Relaxed structures: Pm-3m Ti3InN(100) on R-3m CaCN2(01-12)

6 cells of Ti3InN(100) on 5 of CaCN2(01-12), with [012] along [4-3-11]; the film is strained by −1.9% and −4.0% in the plane and +3.9% along its normal. The learned potential PET-MAD placed the film on the substrate, for up to three pairs of terminations. DFT then relaxed up to 6 Å on each side of the interface, with the rest of the substrate held and the rest of the film rigid, and the same atoms of each slab alone.

The strained slab of Pm-3m Ti3InN(100) alone (18 In, 18 N and 54 Ti atoms), relaxed in r2SCAN+rVV10:
90
Lattice="-7.3338 5.3789 0 -3.6669 -10.7578 0 0 0 25.6" pbc="T T F"
N -6.557 -8.162 7.253
N -2.89 -6.369 7.253
N -8.391 -4.577 7.253
N -4.724 -2.784 7.253
N -1.057 -0.991 7.253
N -6.557 0.802 7.253
Ti -4.724 -7.266 7.5
Ti -7.474 -6.37 7.498
Ti -10.224 -5.473 7.5
Ti -3.807 -4.576 7.499
Ti -6.557 -3.68 7.5
Ti -9.307 -2.784 7.498
Ti -2.89 -1.887 7.5
Ti -5.64 -0.991 7.498
Ti -8.39 -0.094 7.5
Ti -1.973 0.802 7.498
Ti -4.723 1.699 7.5
Ti -7.474 2.595 7.499
In -3.807 -9.059 9.569
Ti -6.557 -8.162 9.565
Ti -2.89 -6.37 9.564
In -5.64 -5.473 9.569
Ti -8.39 -4.577 9.565
In -1.973 -3.68 9.569
Ti -4.724 -2.783 9.565
In -7.474 -1.887 9.569
Ti -1.057 -0.99 9.564
In -3.807 -0.094 9.569
Ti -6.557 0.802 9.565
In -5.64 3.492 9.569
N -6.557 -8.162 11.735
Ti -4.724 -7.266 11.738
Ti -7.474 -6.37 11.736
N -2.89 -6.369 11.735
Ti -10.223 -5.474 11.738
N -8.39 -4.576 11.735
Ti -3.806 -4.576 11.736
Ti -6.557 -3.68 11.738
Ti -9.307 -2.784 11.736
N -4.723 -2.783 11.735
Ti -2.89 -1.886 11.738
Ti -5.64 -0.991 11.736
N -1.057 -0.991 11.735
Ti -8.39 -0.095 11.738
N -6.557 0.802 11.735
Ti -1.973 0.803 11.736
Ti -4.723 1.699 11.738
Ti -7.474 2.595 11.736
In -3.807 -9.058 13.897
Ti -6.556 -8.163 13.902
Ti -2.889 -6.37 13.902
In -5.64 -5.472 13.897
Ti -8.39 -4.577 13.902
In -1.973 -3.679 13.897
Ti -4.723 -2.784 13.902
In -7.474 -1.886 13.897
Ti -1.056 -0.991 13.902
In -3.807 -0.093 13.897
Ti -6.556 0.802 13.902
In -5.64 3.493 13.897
N -6.56 -8.163 16.001
N -2.893 -6.37 16.001
N -8.393 -4.577 16.001
N -4.726 -2.784 16.001
N -1.059 -0.991 16.001
N -6.56 0.802 16.001
Ti -4.725 -7.267 16.102
Ti -7.473 -6.368 16.098
Ti -10.226 -5.474 16.102
Ti -3.806 -4.575 16.098
Ti -6.559 -3.681 16.102
Ti -9.306 -2.782 16.098
Ti -2.892 -1.888 16.102
Ti -5.639 -0.989 16.098
Ti -8.392 -0.095 16.102
Ti -1.973 0.804 16.098
Ti -4.725 1.698 16.102
Ti -7.473 2.597 16.098
Ti -6.557 -8.162 18.1
Ti -2.89 -6.369 18.1
Ti -8.39 -4.576 18.1
Ti -4.723 -2.783 18.1
Ti -1.056 -0.99 18.1
Ti -6.556 0.803 18.1
In -3.806 -9.06 18.342
In -5.64 -5.475 18.342
In -1.973 -3.682 18.342
In -7.473 -1.889 18.342
In -3.806 -0.096 18.342
In -5.64 3.49 18.342

The interface (35 C, 35 Ca, 18 In, 88 N and 54 Ti atoms), relaxed in r2SCAN+rVV10:
230
Lattice="-7.3338 5.3789 0 -3.6669 -10.7578 0 0 0 44.8" pbc="T T F"
N -5.499 -9.076 6.505
N -9.165 -3.698 6.505
N -5.499 -3.697 6.505
N -1.832 -3.697 6.505
N -5.499 1.681 6.505
Ca -7.33 -7.609 6.947
Ca -3.664 -7.609 6.947
C -9.165 -4.857 6.869
C -5.498 -4.857 6.869
C -1.831 -4.857 6.869
Ca -7.33 -2.231 6.947
Ca -3.664 -2.231 6.947
C -5.498 0.521 6.869
C -1.831 0.521 6.869
Ca -7.33 3.148 6.947
N -9.164 -6.034 7.259
N -5.497 -6.034 7.259
N -9.164 -0.655 7.259
N -5.497 -0.655 7.259
N -1.83 -0.655 7.259
N -7.334 -7.792 9.347
N -3.667 -7.792 9.347
N -7.334 -2.413 9.347
N -3.667 -2.413 9.347
N -7.334 2.966 9.347
C -3.667 -8.927 9.807
Ca -9.166 -6.234 9.766
Ca -5.499 -6.234 9.766
C -7.334 -3.548 9.807
C -3.667 -3.548 9.807
Ca -9.165 -0.855 9.766
Ca -5.499 -0.855 9.766
Ca -1.832 -0.855 9.766
C -7.334 1.831 9.807
C -3.667 1.831 9.807
N -3.666 -10.062 10.269
N -7.333 -4.683 10.269
N -3.666 -4.683 10.269
N -7.333 0.696 10.269
N -3.666 0.696 10.269
N -9.167 -6.558 12.227
N -5.5 -6.558 12.227
N -9.167 -1.179 12.227
N -5.5 -1.179 12.227
N -1.833 -1.179 12.227
Ca -3.667 -10.379 12.711
C -5.5 -7.689 12.711
Ca -7.334 -5 12.711
Ca -3.667 -5 12.711
C -9.167 -2.31 12.711
C -5.5 -2.31 12.711
C -1.834 -2.31 12.711
Ca -7.334 0.379 12.711
Ca -3.667 0.379 12.711
C -5.5 3.069 12.711
N -5.5 -8.82 13.195
N -9.167 -3.441 13.195
N -5.5 -3.441 13.195
N -1.834 -3.441 13.195
N -5.5 1.938 13.195
N -3.667 -10.687 15.146
N -7.334 -5.308 15.146
N -3.667 -5.308 15.146
N -7.334 0.071 15.146
N -3.667 0.071 15.146
Ca -5.5 -9.129 15.63
C -7.334 -6.439 15.63
C -3.667 -6.439 15.63
Ca -9.167 -3.75 15.63
Ca -5.5 -3.75 15.63
Ca -1.834 -3.75 15.63
C -7.334 -1.06 15.63
C -3.667 -1.06 15.63
Ca -5.5 1.629 15.63
C -7.334 4.319 15.63
N -7.334 -7.57 16.114
N -3.667 -7.57 16.114
N -7.334 -2.191 16.114
N -3.667 -2.191 16.114
N -7.334 3.188 16.114
N -9.167 -4.058 18.065
N -5.5 -4.058 18.065
N -1.833 -4.058 18.065
N -5.5 1.321 18.065
N -1.833 1.321 18.065
Ca -7.334 -7.879 18.549
Ca -3.667 -7.879 18.549
C -9.167 -5.189 18.549
C -5.5 -5.189 18.549
C -1.834 -5.189 18.549
Ca -7.334 -2.5 18.549
Ca -3.667 -2.5 18.549
C -5.5 0.19 18.549
C -1.833 0.19 18.549
Ca -7.334 2.879 18.549
N -9.167 -6.32 19.034
N -5.5 -6.32 19.034
N -9.167 -0.941 19.034
N -5.5 -0.941 19.034
N -1.833 -0.941 19.034
N -3.643 2.603 20.94
N -3.641 -8.17 21.014
N -7.352 -2.854 20.963
N -3.645 -2.844 21.012
N -7.354 2.633 20.971
Ca -9.127 -1.195 21.436
Ca -1.831 -1.173 21.444
C -7.318 1.486 21.408
C -3.691 1.453 21.364
C -3.583 -9.288 21.52
Ca -5.506 -6.613 21.463
C -3.657 -3.954 21.538
C -7.363 -3.95 21.512
Ca -5.519 -1.306 21.473
Ca -9.145 -6.708 21.55
N -3.732 0.307 21.794
N -7.288 0.348 21.862
N -10.872 -5.025 22.038
N -3.668 -5.071 22.058
N -7.363 -5.048 22.071
N -5.634 -7.028 23.84
N -8.826 -1.368 23.785
N -1.945 -1.148 23.798
N -5.464 2.292 23.781
N -5.503 -1.581 23.948
Ca -3.913 0.221 24.228
Ca -7.286 0.484 24.338
C -5.364 3.321 24.424
Ca -3.803 -10.351 24.491
C -5.823 -8.06 24.477
Ca -3.685 -5.652 24.464
Ca -7.018 -5.069 24.489
C -5.233 -2.659 24.462
C -9.422 -2.189 24.466
C -1.562 -2.078 24.494
N -8.942 -6.35 25.038
N -5.006 -3.762 24.981
N -2.311 1.673 25.137
N -2.842 -8.239 25.167
N -1.138 -2.995 25.188
Ti -2.948 -8.007 27.315
In -5.664 -6.887 27.332
Ti -8.508 -6.153 27.279
In -2.003 -5.321 27.308
Ti -4.819 -4.227 27.272
In -7.547 -3.449 27.347
Ti -1.075 -2.632 27.29
In -3.792 -1.542 27.319
Ti -2.798 1.105 27.275
In -5.637 1.81 27.288
Ti -6.552 -0.793 27.506
In -0.203 0.062 27.489
Ti -4.781 -8.787 29.446
Ti -7.486 -7.923 29.417
N -8.419 -6.146 29.434
N -4.749 -4.338 29.436
Ti -2.921 -3.449 29.429
N -1.088 -2.568 29.448
N -2.919 1.035 29.441
Ti -6.554 3.636 29.444
N -2.937 -7.939 29.457
Ti -3.828 -6.122 29.479
Ti -6.597 -5.215 29.49
Ti -9.363 -4.368 29.483
Ti -5.644 -2.55 29.492
Ti -8.439 -1.689 29.519
N -6.589 -0.775 29.546
Ti -2.006 -0.769 29.507
Ti -4.744 0.157 29.536
Ti -7.536 1.002 29.493
Ti -2.941 -7.942 31.628
In -5.677 -7.03 31.634
Ti -8.422 -6.155 31.619
In -2.016 -5.247 31.645
Ti -4.749 -4.346 31.625
In -7.51 -3.462 31.648
Ti -1.08 -2.572 31.622
In -3.826 -1.664 31.648
In -0.17 0.122 31.628
Ti -2.91 1.046 31.624
In -5.664 1.927 31.645
Ti -6.594 -0.766 31.661
Ti -4.757 -8.837 33.815
Ti -7.505 -7.936 33.817
N -2.923 -7.938 33.791
N -8.424 -6.145 33.791
Ti -3.838 -6.143 33.817
Ti -6.59 -5.251 33.815
Ti -9.339 -4.35 33.817
N -4.757 -4.352 33.791
Ti -2.923 -3.458 33.815
Ti -5.672 -2.557 33.817
N -1.09 -2.559 33.791
Ti -8.424 -1.665 33.815
N -6.59 -0.766 33.791
Ti -2.005 -0.764 33.817
Ti -4.757 0.128 33.815
Ti -7.505 1.029 33.817
N -2.923 1.027 33.791
Ti -6.59 3.713 33.815
In -3.835 -10.629 35.966
Ti -2.919 -7.941 35.987
In -5.668 -7.043 35.966
Ti -8.419 -6.148 35.987
In -2.001 -5.25 35.966
Ti -4.752 -4.355 35.987
In -7.501 -3.457 35.966
Ti -1.086 -2.562 35.987
In -3.835 -1.664 35.966
Ti -6.586 -0.769 35.987
Ti -2.919 1.024 35.987
In -5.668 1.922 35.966
Ti -4.753 -8.838 38.044
Ti -7.503 -7.942 38.033
Ti -3.836 -6.149 38.033
Ti -6.586 -5.252 38.044
Ti -9.337 -4.356 38.033
Ti -2.92 -3.459 38.044
Ti -5.67 -2.563 38.033
Ti -8.42 -1.666 38.044
Ti -2.003 -0.77 38.033
Ti -4.753 0.127 38.044
Ti -7.503 1.023 38.033
Ti -6.586 3.713 38.044
N -2.917 -7.941 38.298
N -8.418 -6.148 38.298
N -4.751 -4.355 38.298
N -1.084 -2.562 38.298
N -6.584 -0.769 38.298
N -2.917 1.024 38.298

The strained slab of Pm-3m Ti3InN(100) alone (18 In, 18 N and 54 Ti atoms), relaxed in r2SCAN+rVV10:
90
Lattice="-7.3338 5.3789 0 -3.6669 -10.7578 0 0 0 25.6" pbc="T T F"
In -3.821 -10.636 7.28
In -5.654 -7.05 7.28
In -1.987 -5.257 7.28
In -7.488 -3.464 7.28
In -3.821 -1.671 7.28
In -5.654 1.915 7.28
Ti -2.904 -7.946 7.455
Ti -8.404 -6.153 7.455
Ti -4.737 -4.36 7.455
Ti -1.07 -2.567 7.455
Ti -6.57 -0.774 7.455
Ti -2.904 1.019 7.455
Ti -4.738 -8.842 9.519
Ti -7.488 -7.946 9.52
N -2.904 -7.946 9.54
N -8.405 -6.153 9.54
Ti -3.821 -6.153 9.52
Ti -6.571 -5.257 9.519
Ti -9.321 -4.36 9.52
N -4.738 -4.36 9.54
Ti -2.904 -3.464 9.519
Ti -5.654 -2.567 9.52
N -1.071 -2.567 9.54
Ti -8.405 -1.671 9.519
N -6.571 -0.774 9.54
Ti -1.988 -0.774 9.52
Ti -4.738 0.122 9.519
Ti -7.488 1.019 9.52
N -2.904 1.019 9.54
Ti -6.571 3.708 9.519
In -3.821 -10.636 11.683
Ti -2.905 -7.946 11.681
In -5.655 -7.05 11.683
Ti -8.405 -6.153 11.681
In -1.988 -5.257 11.683
Ti -4.738 -4.36 11.681
In -7.488 -3.464 11.683
Ti -1.071 -2.567 11.681
In -3.821 -1.671 11.683
Ti -6.572 -0.774 11.681
Ti -2.905 1.019 11.681
In -5.655 1.915 11.683
N -2.907 -7.945 13.836
N -8.407 -6.152 13.836
N -4.74 -4.359 13.836
N -1.073 -2.567 13.836
N -6.573 -0.774 13.836
N -2.906 1.019 13.836
Ti -4.74 -8.845 13.86
Ti -7.488 -7.944 13.862
Ti -3.821 -6.151 13.862
Ti -6.573 -5.259 13.86
Ti -9.322 -4.358 13.862
Ti -2.906 -3.466 13.86
Ti -5.655 -2.565 13.862
Ti -8.407 -1.673 13.86
Ti -1.988 -0.772 13.862
Ti -4.74 0.12 13.86
Ti -7.488 1.021 13.862
Ti -6.573 3.706 13.86
In -3.818 -10.637 16.011
Ti -2.902 -7.948 16.032
In -5.651 -7.051 16.011
Ti -8.402 -6.155 16.032
In -1.984 -5.258 16.011
Ti -4.736 -4.362 16.032
In -7.485 -3.465 16.011
Ti -1.069 -2.569 16.032
In -3.818 -1.672 16.011
Ti -6.569 -0.776 16.032
Ti -2.902 1.017 16.032
In -5.651 1.914 16.011
Ti -4.736 -8.845 18.089
Ti -7.486 -7.949 18.078
Ti -3.82 -6.156 18.078
Ti -6.57 -5.259 18.089
Ti -9.32 -4.364 18.078
Ti -2.903 -3.466 18.089
Ti -5.653 -2.571 18.078
Ti -8.403 -1.673 18.089
Ti -1.986 -0.778 18.078
Ti -4.736 0.12 18.089
Ti -7.486 1.015 18.078
Ti -6.57 3.705 18.089
N -2.901 -7.949 18.343
N -8.401 -6.156 18.343
N -4.734 -4.363 18.343
N -1.067 -2.57 18.343
N -6.567 -0.777 18.343
N -2.901 1.016 18.343
